Relaxed structures from a DFT study of gaseous tBuBr; name: tert-butyl bromide

They can include metastable forms and fragments. An ion may have rearranged or come apart. Learned potentials proposed many of the starting structures.

The neutral form of the molecule with SMILES CC(C)(C)Br (1 Br, 4 C and 9 H atoms, singlet), relaxed in ωB97X-D3(BJ):
14
pbc="F F F"
C -1.403 -0.266 0.315
C 0.081 0.087 0.305
C 0.941 -1.116 -0.07
C 0.367 1.283 -0.598
Br 0.574 0.608 2.143
H -1.712 -0.564 -0.701
H -1.606 -1.103 0.999
H -2.012 0.595 0.626
H 2.011 -0.865 -0.035
H 0.759 -1.961 0.611
H 0.691 -1.436 -1.096
H -0.226 2.158 -0.295
H 0.103 1.024 -1.637
H 1.432 1.556 -0.568

The cation of the molecule with SMILES CC(C)(C)Br (1 Br, 4 C and 9 H atoms, charge +1, doublet), relaxed in ωB97X-D3(BJ):
14
pbc="F F F"
C -1.424 -0.27 0.264
C -0.014 -0.019 -0.072
C 0.933 -1.143 -0.104
C 0.376 1.281 -0.637
Br 0.693 0.77 2.783
H -1.881 -0.57 -0.705
H -1.562 -1.113 0.953
H -1.956 0.632 0.594
H 1.983 -0.827 -0.054
H 0.699 -1.924 0.63
H 0.779 -1.592 -1.111
H -0.236 2.114 -0.269
H 0.158 1.174 -1.723
H 1.451 1.486 -0.55

The anion of the molecule with SMILES CC(C)(C)Br (1 Br, 4 C and 9 H atoms, charge -1, doublet), relaxed in ωB97X-D3(BJ):
14
pbc="F F F"
C -1.471 -0.316 0.11
C -0.094 -0.233 -0.475
C 0.939 -1.18 0.054
C 0.376 1.109 -0.947
Br 0.592 1.462 2.96
H -2.208 0.242 -0.495
H -1.815 -1.361 0.205
H -1.463 0.13 1.127
H 1.257 -0.846 1.065
H 0.544 -2.207 0.15
H 1.837 -1.209 -0.588
H 0.623 1.741 -0.067
H -0.401 1.636 -1.529
H 1.285 1.031 -1.569

The neutral form of the molecule with SMILES C[C](C)Br (1 Br, 3 C and 6 H atoms, doublet), relaxed in ωB97X-D3(BJ):
10
pbc="F F F"
C -1.255 -0.404 -0.081
C -0.009 0.345 -0.395
C 1.302 0.004 0.22
Br -0.229 2.132 -0.931
H -2.023 -0.239 -0.839
H -1.676 -0.096 0.887
H -1.041 -1.475 -0.023
H 1.42 -1.082 0.266
H 1.377 0.391 1.247
H 2.133 0.425 -0.349

The cation of the molecule with SMILES C[C](C)Br (1 Br, 3 C and 6 H atoms, charge +1, singlet), relaxed in ωB97X-D3(BJ):
10
pbc="F F F"
C -1.228 -0.386 -0.111
C -0.047 0.473 -0.19
C 1.265 0.01 0.263
Br -0.209 2.132 -0.861
H -2.168 0.162 -0.103
H -1.143 -1.092 0.719
H -1.196 -0.99 -1.035
H 1.355 -1.073 0.155
H 1.275 0.214 1.349
H 2.097 0.549 -0.185

The anion of the molecule with SMILES C[C](C)Br (1 Br, 3 C and 6 H atoms, charge -1, singlet), relaxed in ωB97X-D3(BJ):
10
pbc="F F F"
C -1.179 -0.401 -0.096
C 0.069 0.126 -0.78
C 1.236 -0.004 0.181
Br -0.264 2.187 -0.834
H -2.083 -0.211 -0.683
H -1.35 -0.001 0.928
H -1.068 -1.492 -0.005
H 1.458 -1.077 0.284
H 1.041 0.391 1.203
H 2.14 0.483 -0.197

The neutral form of the molecule with SMILES [CH2]C(C)(C)Br (1 Br, 4 C and 8 H atoms, doublet), relaxed in ωB97X-D3(BJ):
13
pbc="F F F"
C -0.677 1.367 -0.281
C 0.042 0.179 0.2
C 1.235 -0.202 -0.669
C -0.871 -1.005 0.495
Br 0.82 0.746 1.994
H -0.134 2.161 -0.801
H -1.695 1.567 0.064
H 1.906 0.655 -0.819
H 0.869 -0.538 -1.654
H 1.809 -1.02 -0.21
H -1.69 -0.716 1.17
H -1.307 -1.367 -0.451
H -0.309 -1.827 0.961

The cation of the molecule with SMILES [CH2]C(C)(C)Br (1 Br, 4 C and 8 H atoms, charge +1, singlet), relaxed in ωB97X-D3(BJ):
13
pbc="F F F"
C -0.509 1.418 0.067
C -0.003 0.047 0.027
C 1.246 -0.259 -0.725
C -0.881 -1.077 0.456
Br 0.471 1.332 1.768
H -0.036 2.163 -0.58
H -1.573 1.571 0.274
H 1.886 0.621 -0.871
H 0.914 -0.616 -1.718
H 1.812 -1.076 -0.257
H -1.697 -0.758 1.117
H -1.326 -1.478 -0.475
H -0.304 -1.89 0.917

The anion of the molecule with SMILES [CH2]C(C)(C)Br (1 Br, 4 C and 8 H atoms, charge -1, singlet), relaxed in ωB97X-D3(BJ):
13
pbc="F F F"
C -1.431 1.101 -0.296
C -0.402 0.242 -0.217
C 1.004 0.624 -0.599
C -0.56 -1.168 0.288
Br 2.739 -1.227 2.323
H -1.291 2.129 -0.649
H -2.443 0.809 0.007
H 1.071 1.677 -0.917
H 1.362 -0.018 -1.424
H 1.684 0.439 0.251
H -1.595 -1.379 0.598
H -0.271 -1.888 -0.498
H 0.132 -1.341 1.132
